Relaxed structures from a DFT study of these cases:
- W on Ga's site with added F near the interface of amorphous SiO2 on amorphous InGaZnO4 (model 2)
- W on Ga's site near the interface of amorphous SiO2 on amorphous InGaZnO4 (model 2)

They can include metastable forms and reference structures, such as a clean host or a free molecule. Learned potentials proposed many of the starting structures, and made any amorphous part.

A periodic cell (FGa19In20O150Si35WZn20, charge +1, net moment 1 μB), relaxed in HSE06:
246
Lattice="11 0 0 0 11 0 0 0 26.7144" pbc="T T T"
O 3.492 9.113 0.024
In 10.992 9.061 0.042
In 8.338 5.747 0.053
Zn 9.003 1.177 0.198
O 6.956 1.446 0.165
Zn 10.704 3.535 0.605
O 7.211 3.944 0.564
O 6.659 6.902 0.702
Zn 5.861 0.125 0.909
O 6.796 9.464 0.898
O 9.733 10.574 0.967
Ga 2.546 10.532 1.058
Zn 2.691 7.603 1.183
O 9.779 7.878 1.313
Zn 2.341 2.6 1.689
O 3.973 6.306 1.718
O 4.22 0.03 1.785
O 9.517 2.418 1.772
O 1.497 9.18 1.806
O 0.989 4.09 2.007
O 9.063 5.37 2.05
O 1.615 0.875 2.094
In 8.514 9.265 2.233
Zn 10.741 6.568 2.292
Zn 10.547 0.764 2.409
In 7.915 3.47 2.592
In 5.738 6.706 2.589
O 3.513 3.357 2.952
O 1.5 6.84 2.953
In 2.873 5.286 3.191
O 6.632 2.06 3.402
O 7.471 7.694 3.424
Ga 4.566 10.304 3.474
O 8.969 10.837 3.538
O 6.782 5.121 3.634
Ga 1.681 8.593 3.634
O 3.575 8.786 3.732
In 0.102 3.63 3.808
Ga 8.503 6.039 3.78
O 6.362 10.255 3.782
Zn 4.82 2.43 3.99
Zn 1.923 0.755 4.098
O 0.239 1.668 4.261
Ga 7.414 0.698 4.39
O 9.186 4.09 4.381
O 4.458 6.292 4.447
O 10.066 6.77 4.386
O 3.825 0.66 4.505
O 0.934 10.02 4.607
O 1.586 4.647 5.051
Zn 6.891 8.731 5.093
Zn 10.133 0.178 5.157
Ga 5.778 5.176 5.314
O 4.613 3.691 5.541
Ga 3.749 7.735 5.503
O 1.834 7.825 5.533
O 8.626 1.373 5.655
In 0.255 6.407 6.031
O 5.047 9.05 5.99
Ga 2.836 3.689 6.107
O 6.694 6.757 6.11
O 8.272 9.62 6.129
O 6.144 1.006 6.327
In 9.046 3.28 6.397
O 7.069 4.254 6.417
In 4.295 0.098 6.526
Ga 1.116 9.53 6.462
O 2.565 1.875 6.574
O 0.074 0.061 6.928
O 9.58 5.339 7.111
O 4.019 6.75 7.131
Zn 7.846 0.406 7.289
Zn 6.201 2.731 7.297
O 10.922 3.081 7.335
Ga 7.779 5.829 7.309
O 2.713 9.891 7.309
O 10.841 8.41 7.397
Ga 0.925 1.569 7.47
Zn 5.647 7.793 7.484
Ga 9.029 8.856 7.574
O 2.95 4.203 7.846
O 1.09 6.258 7.969
O 8.078 2.314 8.158
Ga 2.934 5.989 8.392
O 8.206 7.417 8.369
Zn 3.402 2.413 8.598
Zn 0.052 4.588 8.562
O 4.409 0.586 8.667
O 8.385 10.136 8.807
O 7.203 5.269 9.044
O 5.366 3.05 9.055
O 5.468 8.709 9.098
O 1.635 1.681 9.203
Ga 0.642 7.785 9.155
In 3.587 9.628 9.187
O 2.627 7.639 9.608
Ga 8.603 2.704 9.86
Ga 5.741 4.631 9.941
Ga 8.713 6.172 9.857
O 1.439 4.777 10.009
O 0.579 9.525 9.975
Zn 9.886 10.505 10.014
O 4.01 5.483 10.07
O 9.916 1.461 10.248
O 9.503 4.363 10.239
O 10.314 7.091 10.209
In 7.091 8.971 10.307
In 5.37 1.301 10.392
Ga 0.647 1.776 10.702
O 3.713 2.66 11.04
O 7.311 2.132 11.105
W 2.674 4.126 11.117
O 3.47 10.42 11.092
Ga 3.664 7.055 11.229
O 7.882 7.146 11.218
O 6.144 10.609 11.363
O 8.793 9.723 11.535
O 6.143 4.785 11.689
In 1.582 9.834 11.776
O 1.067 3.221 11.883
O 5.252 7.808 11.903
Zn 10.484 4.579 12.019
O 0.738 0.679 12.153
In 9.642 7.92 12.291
In 7.775 0.434 12.407
O 2.947 5.5 12.421
O 2.637 8.079 12.386
In 6.713 6.427 12.849
In 4.442 9.607 12.788
Zn 6.655 3.378 12.913
O 10.727 6.255 12.852
Zn 1.346 7.007 13.423
O 0.34 8.959 13.467
O 6.411 1.597 13.605
In 0.669 1.994 13.738
O 10.138 3.394 13.732
F 4.761 3.644 13.671
O 7.929 4.749 13.737
O 9.188 0.636 13.83
O 2.545 10.353 13.825
O 8.174 7.647 13.895
O 5.591 10.299 14.3
In 3.584 5.104 14.385
O 5.304 6.4 14.471
O 2.251 3.011 14.632
Si 1.241 9.812 14.563
Si 9.02 4.058 14.723
Si 5.731 0.797 14.857
O 0.313 0.092 15.06
O 2.246 6.503 15.177
Si 9.641 10.961 15.192
O 4.317 1.43 15.36
Si 8.228 8.119 15.445
O 9.081 9.486 15.456
O 8.136 2.988 15.555
Si 3.24 2.507 15.81
Si 5.38 7.283 15.847
O 9.824 4.902 15.87
O 4.082 8.243 15.884
O 1.509 8.913 15.872
O 6.689 8.184 15.962
O 6.706 0.9 16.164
O 3.979 3.968 16.226
Si 2.571 7.749 16.202
O 9.314 0.843 16.489
O 8.929 7.174 16.53
Si 8 1.767 16.592
O 5.228 6.163 17.018
O 2.384 2.013 17.055
Si 9.4 5.782 17.17
Si 4.74 4.707 17.499
O 2.5 7.403 17.755
O 5.951 3.797 17.96
O 8.242 5.014 17.995
O 8.005 2.333 18.101
O 10.56 6.126 18.237
O 0.478 0.756 18.314
Si 1.761 1.747 18.506
Si 7.439 3.754 18.602
O 3.662 4.793 18.665
O 1.297 3.131 19.196
Si 2.553 7.841 19.314
O 9.847 9.697 19.302
O 2.887 1.004 19.411
O 3.01 9.367 19.516
Si 10.767 0.022 19.57
Si 10.844 6.495 19.797
O 1.099 7.5 19.896
O 3.604 6.945 20.127
O 7.41 3.799 20.205
Si 3.787 5.354 20.186
Si 2.594 10.701 20.336
O 9.84 1.088 20.37
O 9.665 7.362 20.505
Si 1.228 3.889 20.628
O 0.127 5.081 20.552
O 1.002 10.623 20.552
O 5.25 5.134 20.745
Si 9.28 8.929 20.654
O 2.647 4.578 21.008
O 7.69 9.002 20.994
Si 6.495 4.382 21.407
O 0.959 2.748 21.737
Si 9.36 0.545 21.822
O 3.3 10.872 21.758
O 7.744 0.492 21.917
O 9.835 9.945 21.852
Si 7.202 9.974 22.224
O 5.888 3.168 22.276
O 7.303 5.452 22.266
O 5.61 9.863 22.252
Si 4.381 10.652 22.924
O 10.005 1.481 22.959
Si 0.432 2.228 23.162
O 9.59 4.982 23.395
O 8.793 7.387 23.369
O 4.943 1.042 23.52
Si 8.232 5.867 23.514
Si 5.33 2.595 23.655
O 7.793 9.694 23.714
O 1.359 1.205 24.025
O 3.752 9.809 24.142
O 3.96 3.332 24.178
O 0.452 3.478 24.169
O 0.924 5.992 24.281
Si 8.841 8.647 24.381
Si 10.756 4.884 24.478
O 6.471 2.846 24.784
O 3.233 7.301 24.787
O 10.27 9.165 24.839
O 7.512 5.625 24.907
Si 3.968 8.671 25.264
Si 2.051 6.36 25.379
O 5.566 8.416 25.412
Si 1.178 1.281 25.644
Si 3.455 3.513 25.697
O 8.139 8.154 25.788
O 2.748 4.945 25.901
O 10.197 4.905 26.022
O 10.769 1.862 26.178
O 2.366 2.361 26.235
O 1.486 10.822 26.255
Si 6.346 2.905 26.397
Si 6.707 8.253 26.519
O 1.316 7.154 26.579
O 4.738 3.169 26.671

A periodic cell (FGa19In20O150Si35WZn20, net moment 2 μB), relaxed in HSE06:
246
Lattice="11 0 0 0 11 0 0 0 26.7144" pbc="T T T"
O 3.479 9.107 0.016
In 10.983 9.055 0.043
O 6.95 1.447 0.145
In 8.344 5.762 0.073
Zn 8.997 1.168 0.196
Zn 10.691 3.53 0.611
O 7.206 3.95 0.556
O 6.653 6.914 0.694
Zn 5.867 0.145 0.941
O 6.792 9.477 0.891
O 9.729 10.564 0.963
Ga 2.535 10.53 1.055
Zn 2.676 7.596 1.188
O 9.755 7.856 1.287
Zn 2.325 2.595 1.706
O 3.966 6.303 1.706
O 4.209 0.027 1.778
O 9.493 2.406 1.751
O 1.479 9.178 1.792
O 0.975 4.076 2.006
O 1.603 0.869 2.085
O 9.054 5.359 2.052
In 8.506 9.258 2.239
Zn 10.72 6.573 2.312
Zn 10.527 0.766 2.42
In 7.904 3.461 2.593
In 5.727 6.709 2.588
O 3.53 3.365 2.921
O 1.495 6.842 2.935
In 2.872 5.286 3.193
O 6.618 2.042 3.381
O 7.466 7.689 3.418
Ga 4.554 10.299 3.47
O 8.953 10.837 3.536
O 6.766 5.115 3.627
Ga 1.67 8.59 3.631
O 3.562 8.781 3.715
In 0.1 3.641 3.828
Ga 8.489 6.026 3.791
O 6.351 10.248 3.769
Zn 4.81 2.428 3.983
Zn 1.908 0.751 4.101
O 0.222 1.666 4.245
Ga 7.387 0.696 4.409
O 9.167 4.091 4.378
O 4.451 6.292 4.443
O 10.058 6.773 4.374
O 3.813 0.66 4.493
O 0.919 10.017 4.599
O 1.595 4.652 5.047
Zn 6.885 8.725 5.089
Zn 10.118 0.172 5.157
Ga 5.77 5.174 5.315
O 4.608 3.684 5.536
Ga 3.74 7.733 5.5
O 1.828 7.825 5.523
O 8.623 1.376 5.653
In 0.247 6.408 6.03
O 5.039 9.046 5.98
Ga 2.833 3.685 6.109
O 6.691 6.757 6.106
O 8.267 9.62 6.122
O 6.147 1 6.296
In 9.04 3.281 6.402
O 7.059 4.253 6.421
In 4.288 0.097 6.516
Ga 1.107 9.528 6.459
O 2.556 1.871 6.567
O 0.065 0.06 6.926
O 9.572 5.341 7.115
O 4.017 6.745 7.125
Zn 7.846 0.409 7.291
Zn 6.191 2.723 7.295
O 10.919 3.08 7.335
Ga 7.77 5.83 7.314
O 2.706 9.886 7.3
O 10.836 8.403 7.391
Ga 0.92 1.565 7.47
Zn 5.64 7.796 7.483
Ga 9.024 8.855 7.568
O 2.95 4.198 7.849
O 1.091 6.258 7.971
O 8.071 2.312 8.162
Ga 2.935 5.987 8.389
O 8.2 7.421 8.375
Zn 3.403 2.405 8.596
Zn 0.047 4.59 8.559
O 4.411 0.583 8.653
O 8.389 10.14 8.802
O 7.2 5.269 9.05
O 5.363 3.043 9.06
O 5.463 8.703 9.104
O 1.634 1.677 9.204
Ga 0.645 7.785 9.154
In 3.58 9.627 9.18
O 2.632 7.631 9.611
Ga 8.601 2.705 9.864
Ga 5.739 4.625 9.944
Ga 8.716 6.171 9.858
O 1.428 4.77 10.013
O 0.593 9.528 9.97
Zn 9.897 10.503 10.004
O 4.006 5.476 10.075
O 9.501 4.363 10.245
O 10.319 7.092 10.215
O 9.912 1.459 10.26
In 7.102 8.969 10.297
In 5.362 1.285 10.396
Ga 0.647 1.777 10.704
O 7.315 2.137 11.121
O 3.704 2.663 11.056
W 2.671 4.13 11.116
O 3.48 10.434 11.091
Ga 3.668 7.061 11.225
O 7.89 7.142 11.227
O 6.153 10.597 11.384
O 8.812 9.723 11.535
O 6.137 4.784 11.696
In 1.591 9.838 11.776
O 1.063 3.222 11.891
O 5.254 7.798 11.917
Zn 10.489 4.583 12.013
O 0.743 0.68 12.16
In 9.653 7.919 12.286
In 7.799 0.436 12.399
O 2.945 5.502 12.428
O 2.641 8.083 12.386
In 4.468 9.619 12.775
Zn 6.664 3.364 12.896
O 10.73 6.251 12.867
In 6.718 6.425 12.85
Zn 1.353 7.01 13.416
O 0.352 8.959 13.485
O 6.431 1.589 13.622
In 0.682 2 13.737
O 10.143 3.391 13.745
F 4.786 3.644 13.701
O 9.192 0.632 13.85
O 7.928 4.742 13.75
O 2.557 10.361 13.833
O 8.184 7.645 13.906
O 5.583 10.293 14.327
In 3.594 5.111 14.378
O 5.315 6.402 14.489
O 2.265 3.024 14.638
Si 1.256 9.817 14.57
Si 9.024 4.054 14.729
Si 5.743 0.793 14.867
O 0.324 0.092 15.077
O 2.257 6.508 15.185
Si 9.655 10.957 15.204
O 4.333 1.437 15.374
Si 8.237 8.12 15.452
O 9.099 9.481 15.479
O 8.147 2.989 15.578
Si 3.258 2.518 15.81
O 9.829 4.902 15.878
Si 5.394 7.287 15.859
O 4.096 8.244 15.913
O 1.527 8.924 15.887
O 6.7 8.192 15.976
O 6.713 0.895 16.182
O 3.993 3.978 16.235
Si 2.58 7.752 16.208
O 9.322 0.835 16.506
O 8.924 7.17 16.547
Si 8.009 1.76 16.603
O 5.252 6.169 17.039
O 2.399 2.025 17.058
Si 9.408 5.78 17.174
Si 4.754 4.714 17.504
O 2.5 7.401 17.764
O 5.961 3.8 17.974
O 8.263 5.006 18.017
O 8.01 2.325 18.115
O 10.573 6.129 18.238
O 0.491 0.761 18.309
Si 1.772 1.754 18.502
Si 7.449 3.749 18.611
O 3.672 4.798 18.669
O 1.304 3.136 19.195
Si 2.557 7.843 19.317
O 9.856 9.7 19.293
O 2.893 1.009 19.411
O 3.016 9.37 19.521
Si 10.774 0.027 19.56
Si 10.85 6.499 19.796
O 1.103 7.507 19.906
O 3.606 6.949 20.137
O 7.415 3.797 20.216
Si 3.793 5.357 20.189
Si 2.598 10.706 20.335
O 9.845 1.092 20.356
O 9.667 7.367 20.498
O 1.007 10.627 20.547
Si 1.234 3.892 20.628
O 0.134 5.085 20.553
Si 9.283 8.934 20.644
O 5.256 5.141 20.749
O 2.653 4.579 21.009
O 7.692 9.009 20.979
Si 6.496 4.38 21.414
O 0.961 2.747 21.73
Si 9.359 0.552 21.807
O 9.836 9.953 21.839
O 3.304 10.882 21.756
O 7.743 0.498 21.892
O 5.611 9.868 22.238
Si 7.203 9.981 22.209
O 5.876 3.162 22.268
O 7.298 5.447 22.281
O 9.999 1.49 22.945
Si 4.383 10.652 22.923
Si 0.429 2.23 23.158
O 9.592 4.995 23.391
O 8.778 7.398 23.359
O 4.951 1.038 23.522
Si 8.232 5.875 23.523
Si 5.326 2.595 23.654
O 7.8 9.711 23.695
O 1.351 1.203 24.015
O 3.748 9.803 24.13
O 3.953 3.327 24.169
O 0.449 3.482 24.156
O 0.927 5.992 24.269
Si 8.837 8.657 24.375
Si 10.756 4.888 24.478
O 6.471 2.86 24.773
O 3.235 7.298 24.772
O 10.27 9.163 24.829
O 7.525 5.638 24.919
Si 3.962 8.669 25.262
Si 2.052 6.361 25.369
O 5.561 8.424 25.404
Si 1.172 1.28 25.638
Si 3.449 3.509 25.692
O 8.126 8.178 25.775
O 2.747 4.944 25.886
O 10.198 4.903 26.017
O 10.761 1.86 26.16
O 2.36 2.36 26.22
O 1.485 10.82 26.242
Si 6.346 2.911 26.39
Si 6.7 8.266 26.517
O 1.315 7.157 26.562
O 4.736 3.167 26.655

A periodic cell (Ga20In20O150Si35Zn20), relaxed in r2SCAN:
245
Lattice="11 0 0 0 11 0 0 0 26.7144" pbc="T T T"
O 3.41 9.135 0.041
In 8.343 5.861 0.128
In 10.939 9.062 0.08
O 6.955 1.502 0.156
Zn 8.976 1.186 0.253
Zn 10.647 3.557 0.612
O 7.175 4.015 0.576
O 6.611 6.977 0.746
O 6.739 9.544 0.945
Zn 5.866 0.255 1.017
O 9.691 10.571 1.025
Ga 2.487 10.562 1.087
Zn 2.621 7.621 1.215
O 9.653 7.826 1.282
Zn 2.271 2.594 1.716
O 3.907 6.319 1.696
O 4.184 0.05 1.774
O 9.479 2.446 1.798
O 1.414 9.202 1.809
O 0.945 4.114 1.994
O 1.577 0.883 2.147
O 9.011 5.362 2.108
In 8.428 9.251 2.308
Zn 10.65 6.597 2.36
Zn 10.511 0.755 2.453
In 7.827 3.467 2.609
In 5.656 6.713 2.631
O 3.521 3.399 2.846
O 1.432 6.873 2.935
In 2.787 5.288 3.181
O 6.545 1.982 3.318
O 7.394 7.679 3.504
Ga 4.497 10.293 3.452
O 8.848 10.845 3.578
O 6.683 5.103 3.68
Ga 1.598 8.625 3.651
In 10.977 3.654 3.769
O 3.495 8.794 3.755
Zn 4.76 2.442 3.927
Ga 8.417 6.012 3.853
O 6.27 10.199 3.863
O 0.096 1.683 4.214
Zn 1.853 0.861 4.267
O 9.075 4.115 4.421
O 4.369 6.306 4.447
O 9.997 6.801 4.375
O 3.807 0.684 4.453
Ga 7.279 0.699 4.476
O 0.824 10.066 4.582
O 1.493 4.647 5.01
Zn 10.022 0.208 5.144
Zn 6.749 8.688 5.207
Ga 5.641 5.168 5.375
O 4.497 3.659 5.475
Ga 3.621 7.704 5.55
O 1.713 7.849 5.525
O 8.558 1.432 5.663
Ga 2.725 3.624 6.052
In 0.146 6.374 6.051
O 4.916 9.011 6.135
O 2.276 1.811 6.231
O 6.528 6.766 6.222
O 8.156 9.613 6.186
O 6.122 1.004 6.276
Ga 0.955 9.542 6.425
In 4.234 0.135 6.468
In 8.985 3.334 6.466
O 6.923 4.244 6.484
O 10.885 0.057 6.929
O 9.418 5.401 7.066
O 3.849 6.6 7.095
O 2.555 10.024 7.192
Zn 7.851 0.408 7.312
Ga 0.833 1.546 7.409
Zn 6.154 2.678 7.37
O 10.864 3.107 7.441
Ga 7.635 5.822 7.39
O 10.734 8.386 7.389
Zn 5.364 7.693 7.636
Ga 8.92 8.825 7.623
O 2.897 4.04 7.803
O 1.012 6.186 7.928
O 8.057 2.269 8.181
Ga 2.853 5.813 8.503
O 8.059 7.43 8.488
O 4.383 0.63 8.584
Zn 0.297 4.476 8.755
Zn 3.347 2.507 8.878
O 8.299 10.114 8.866
O 1.63 1.501 9.095
O 5.412 3.041 9.131
Ga 0.662 7.766 9.08
In 3.345 9.824 9.088
O 7.314 5.119 9.15
O 2.572 7.794 9.402
O 5.183 8.534 9.357
Ga 8.675 2.685 9.848
O 4.35 5.801 9.834
Ga 8.813 6.098 9.844
O 0.594 9.554 9.908
Ga 5.76 4.621 10.037
O 1.764 4.976 9.963
Zn 9.864 10.451 10.016
O 9.946 1.394 10.228
O 9.64 4.317 10.223
O 10.351 7.114 10.182
In 7.072 8.855 10.363
In 5.233 1.312 10.472
Ga 0.705 1.694 10.636
Ga 4.099 7.415 10.713
O 3.605 2.566 10.956
O 3.532 10.51 11.058
O 7.432 2.177 11.173
Ga 2.602 4.044 11.266
O 7.999 6.995 11.263
O 6.165 10.651 11.322
O 8.795 9.648 11.564
In 1.667 9.748 11.695
O 0.976 3.167 11.783
O 5.982 4.71 11.87
O 5.567 7.931 11.926
Zn 10.583 4.556 11.999
O 0.82 0.596 12.104
O 2.932 8.022 12.112
In 9.748 7.856 12.285
In 7.78 0.395 12.392
O 2.946 5.265 12.563
Zn 7.001 3.346 12.759
O 10.886 6.21 12.824
In 4.542 9.636 12.756
In 6.804 6.385 12.873
Zn 1.671 6.775 12.965
O 0.48 8.888 13.337
O 6.343 1.766 13.623
In 0.817 1.975 13.623
O 8.133 4.715 13.659
O 9.17 0.668 13.822
O 2.669 10.255 13.793
O 10.329 3.377 13.863
O 8.313 7.556 13.937
O 5.81 10.35 14.215
In 3.627 5.018 14.393
O 2.499 2.931 14.536
O 5.396 6.248 14.496
Si 1.32 9.732 14.478
Si 9.171 4.076 14.75
O 0.383 0.032 14.943
Si 5.851 0.825 14.854
Si 9.716 10.965 15.138
O 2.315 6.431 15.163
O 9.136 9.497 15.434
O 4.402 1.295 15.461
Si 8.297 8.115 15.451
O 8.229 3.059 15.597
Si 3.356 2.43 15.815
Si 5.44 7.227 15.818
O 4.14 8.184 15.823
O 1.551 8.867 15.818
O 9.891 4.995 15.896
O 6.725 8.169 15.886
O 6.847 0.928 16.147
O 4.206 3.877 16.139
Si 2.61 7.693 16.14
O 9.455 0.874 16.443
Si 8.14 1.795 16.588
O 8.933 7.233 16.638
O 2.407 2.087 17.041
O 5.329 6.139 17.035
Si 9.46 5.832 17.216
Si 4.867 4.662 17.47
O 2.544 7.426 17.722
O 6.066 3.764 17.99
O 8.143 2.324 18.118
O 8.342 5.014 18.063
O 0.515 0.757 18.286
O 10.636 6.173 18.27
Si 1.784 1.764 18.491
Si 7.555 3.732 18.645
O 3.714 4.721 18.574
O 1.296 3.135 19.194
Si 2.62 7.847 19.28
O 9.866 9.706 19.305
O 2.919 1.014 19.379
Si 10.799 0.029 19.549
O 3.088 9.371 19.526
Si 10.914 6.53 19.832
O 1.18 7.526 19.92
O 3.683 6.909 20.035
Si 3.849 5.316 20.094
O 9.887 1.111 20.349
O 7.5 3.759 20.256
Si 2.635 10.711 20.322
O 1.04 10.616 20.52
Si 1.27 3.896 20.63
O 0.188 5.109 20.584
O 5.325 5.092 20.626
O 9.731 7.389 20.55
Si 9.31 8.951 20.676
O 2.718 4.559 20.948
O 7.715 9.014 21.009
Si 6.521 4.364 21.408
O 1.007 2.764 21.749
Si 9.371 0.584 21.799
O 3.318 10.924 21.751
O 7.75 0.522 21.862
O 9.862 9.988 21.857
Si 7.204 10.011 22.216
O 5.843 3.175 22.264
O 7.258 5.455 22.31
O 5.609 9.89 22.25
O 9.991 1.542 22.933
Si 4.378 10.676 22.939
Si 0.429 2.262 23.169
O 9.559 5.026 23.406
O 8.723 7.433 23.386
O 4.952 1.057 23.55
Si 8.193 5.901 23.556
Si 5.305 2.624 23.668
O 7.795 9.772 23.711
O 1.327 1.221 24.037
O 3.713 9.828 24.134
O 3.921 3.343 24.183
O 0.433 3.516 24.167
O 0.896 6.028 24.28
Si 8.797 8.694 24.407
Si 10.727 4.92 24.492
O 6.458 2.917 24.777
O 3.201 7.327 24.804
O 10.243 9.181 24.855
O 7.503 5.675 24.967
Si 3.916 8.709 25.289
Si 2.015 6.385 25.396
O 5.519 8.483 25.44
Si 1.131 1.298 25.661
Si 3.417 3.526 25.713
O 8.072 8.242 25.809
O 2.706 4.961 25.905
O 10.171 4.937 26.035
O 10.712 1.883 26.176
O 2.324 2.374 26.241
O 1.429 10.839 26.273
Si 6.335 2.968 26.398
O 1.261 7.172 26.589
Si 6.648 8.332 26.567
O 4.716 3.186 26.664
